Relaxed surfaces of CuGa3As2Te2 (C2)

Miller indices refer to the conventional cell with roughly a = 13.1 Å, b = 5.8 Å, c = 5.8 Å, beta = 116.6°. A slab's termination, or an adsorbate's site, needn't be the most stable one. Unless it was free, the lattice is the bulk crystal's, which may come from another functional.

A (101) slab (10 As, 5 Cu, 15 Ga and 10 Te atoms), relaxed in r2SCAN:
40
Lattice="5.8584 0 0 0 16.4702 0 0 0 22.9116" pbc="T T F"
As 4.496 0.085 6.912
Te 4.363 8.189 7.139
Te 4.476 12.406 7.131
As 4.44 4.129 7.204
Ga 3.428 2.002 7.793
Cu 3.19 10.339 7.795
Ga 3.365 14.681 7.763
Ga 3.132 6.02 7.954
Cu 5.326 0.021 9.186
Ga 5.787 4.252 9.241
Ga 0.079 8.268 9.27
As 1.396 10.312 9.253
Te 1.312 1.952 9.385
Te 1.281 14.511 9.393
As 1.359 6.198 9.534
Ga 5.698 12.179 9.479
Ga 2.777 10.468 11.247
Te 4.292 8.228 11.417
As 4.327 16.455 11.374
Te 4.292 4.101 11.494
Cu 2.743 6.165 11.456
As 4.327 12.344 11.538
Ga 3.004 14.4 11.456
Ga 2.777 1.862 11.664
Ga 5.698 0.15 13.433
As 1.359 6.131 13.377
Te 1.312 10.377 13.527
Te 1.281 14.288 13.518
Ga 0.079 4.061 13.641
As 1.396 2.017 13.659
Ga 5.787 8.077 13.671
Cu 5.326 12.308 13.726
Ga 3.132 6.309 14.958
Cu 3.19 1.99 15.117
Ga 3.428 10.327 15.118
Ga 3.365 14.118 15.149
As 4.44 8.2 15.707
Te 4.363 4.14 15.773
Te 4.476 16.394 15.78
As 4.496 12.244 15.999

A (001) slab (12 As, 6 Cu, 18 Ga and 12 Te atoms), relaxed in r2SCAN with the first 22 atoms held:
48
Lattice="7.1352 0 0 2.3251 10.6839 0 0 0 30.0596" pbc="T T F"
Te 4.697 3.757 11.726
Te 2.292 9.099 11.726
Cu 2.3 4.424 12.397
Cu 7.03 9.766 12.397
Te 1.21 2.187 13.067
Te 5.94 7.529 13.067
Ga 5.831 2.67 13.923
Ga 3.426 8.012 13.923
As 4.768 0.499 14.28
As 2.363 5.841 14.28
Ga 2.482 0.861 15.03
Ga 7.212 6.203 15.03
As 5.968 4.252 15.779
As 3.563 9.593 15.779
Ga 3.637 4.895 16.137
Ga 8.368 10.237 16.137
Te 2.332 2.692 16.993
Te 7.062 8.034 16.993
Cu 7.07 3.36 17.663
Cu 4.665 8.701 17.663
Te 5.981 1.122 18.334
Te 3.576 6.464 18.334
Te 8.208 8.32 7.644
Te 3.623 3.271 7.67
Cu 9.205 10.495 7.959
As 4.764 6.838 8.881
Ga 1.482 3.657 8.989
As 7.164 1.719 9.1
Ga 6.04 8.867 9.077
Ga 4.794 2.058 9.654
Ga 2.506 7.315 9.701
As 3.629 0.083 10.53
As 1.194 5.428 10.558
Ga 5.948 5.957 10.837
Ga 1.264 0.594 10.897
Ga 3.489 1.603 19.147
Ga 8.235 6.975 19.235
As 7.033 4.834 19.523
As 4.652 10.185 19.516
Ga 2.36 10.422 20.347
Ga 4.793 5.304 20.415
As 3.5 3.277 20.947
Ga 5.952 8.804 20.978
Ga 1.099 3.496 21.092
As 8.328 8.443 21.187
Cu 5.069 2.189 22.125
Te 4.656 7.029 22.328
Te 7.348 1.461 22.47

A (11-1) slab (6 As, 3 Cu, 9 Ga and 6 Te atoms), relaxed in r2SCAN with the first 8 atoms held:
24
Lattice="7.1352 0 0 2.3656 6.7847 0 0 0 24.8767" pbc="T T F"
Cu 4.796 3.275 11.277
As 4.733 0.92 11.364
Te 2.399 4.217 11.372
Ga 7.019 0.11 11.556
Ga 3.458 0.075 13.269
Te 5.886 4.165 13.436
As 1.128 0.758 13.543
Ga 1.265 3.196 13.6
As 2.269 4.152 7.003
Te 4.676 0.787 7.129
Ga 4.344 3.322 7.845
Cu 9.17 6.336 7.763
Ga 8.247 3.518 8.985
Te 1.176 0.811 9.346
As 5.941 4.198 9.421
Ga 6.08 6.639 9.383
Te 4.836 0.744 15.513
As 2.351 4.324 15.524
Cu 2.639 6.712 15.61
Ga 4.606 3.406 15.694
Ga 7.917 3.321 17.034
Ga 5.371 6.371 16.984
As 5.726 4.101 17.784
Te 0.987 0.87 17.98

A (210) slab (10 As, 5 Cu, 15 Ga and 10 Te atoms), relaxed in r2SCAN with the first 8 atoms held:
40
Lattice="5.8703 0 0 -0.1224 16.5398 0 0 0 22.8082" pbc="T T F"
Ga 5.605 0.013 11.348
Te 4.32 6.182 11.327
Cu 5.748 12.504 11.265
As 4.282 2.063 11.443
Ga 0.143 8.285 11.35
Te 4.302 10.374 11.384
As 4.34 14.393 11.367
Ga 5.809 3.954 11.543
As 4.181 6.224 6.874
As 4.103 2.116 7.028
Te 4.177 14.486 7.103
Te 4.274 10.269 7.151
Ga 5.174 4.175 7.612
Cu 5.294 0.235 7.677
Ga 5.466 7.922 7.845
Ga 5.54 12.453 7.913
Cu 3.072 6.297 9.018
Te 1.404 0.025 9.243
Ga 3.158 2.114 9.227
Te 1.429 4.231 9.318
As 1.5 8.111 9.315
Ga 2.602 10.283 9.279
Ga 2.852 14.418 9.412
As 1.428 12.413 9.48
Te 1.489 0.088 13.419
As 1.519 4.044 13.435
Te 1.329 12.324 13.393
Ga 2.96 14.428 13.39
Cu 3.039 2.201 13.479
Ga 2.622 6.261 13.476
As 1.261 8.275 13.534
Ga 2.899 10.073 13.731
Ga 5.508 4.162 14.908
Cu 5.32 8.408 14.998
Ga 5.129 12.302 15.062
Ga 5.252 16.345 15.074
As 3.992 14.4 15.637
Te 4.15 6.218 15.681
Te 4.279 2.034 15.815
As 4.143 10.264 15.776
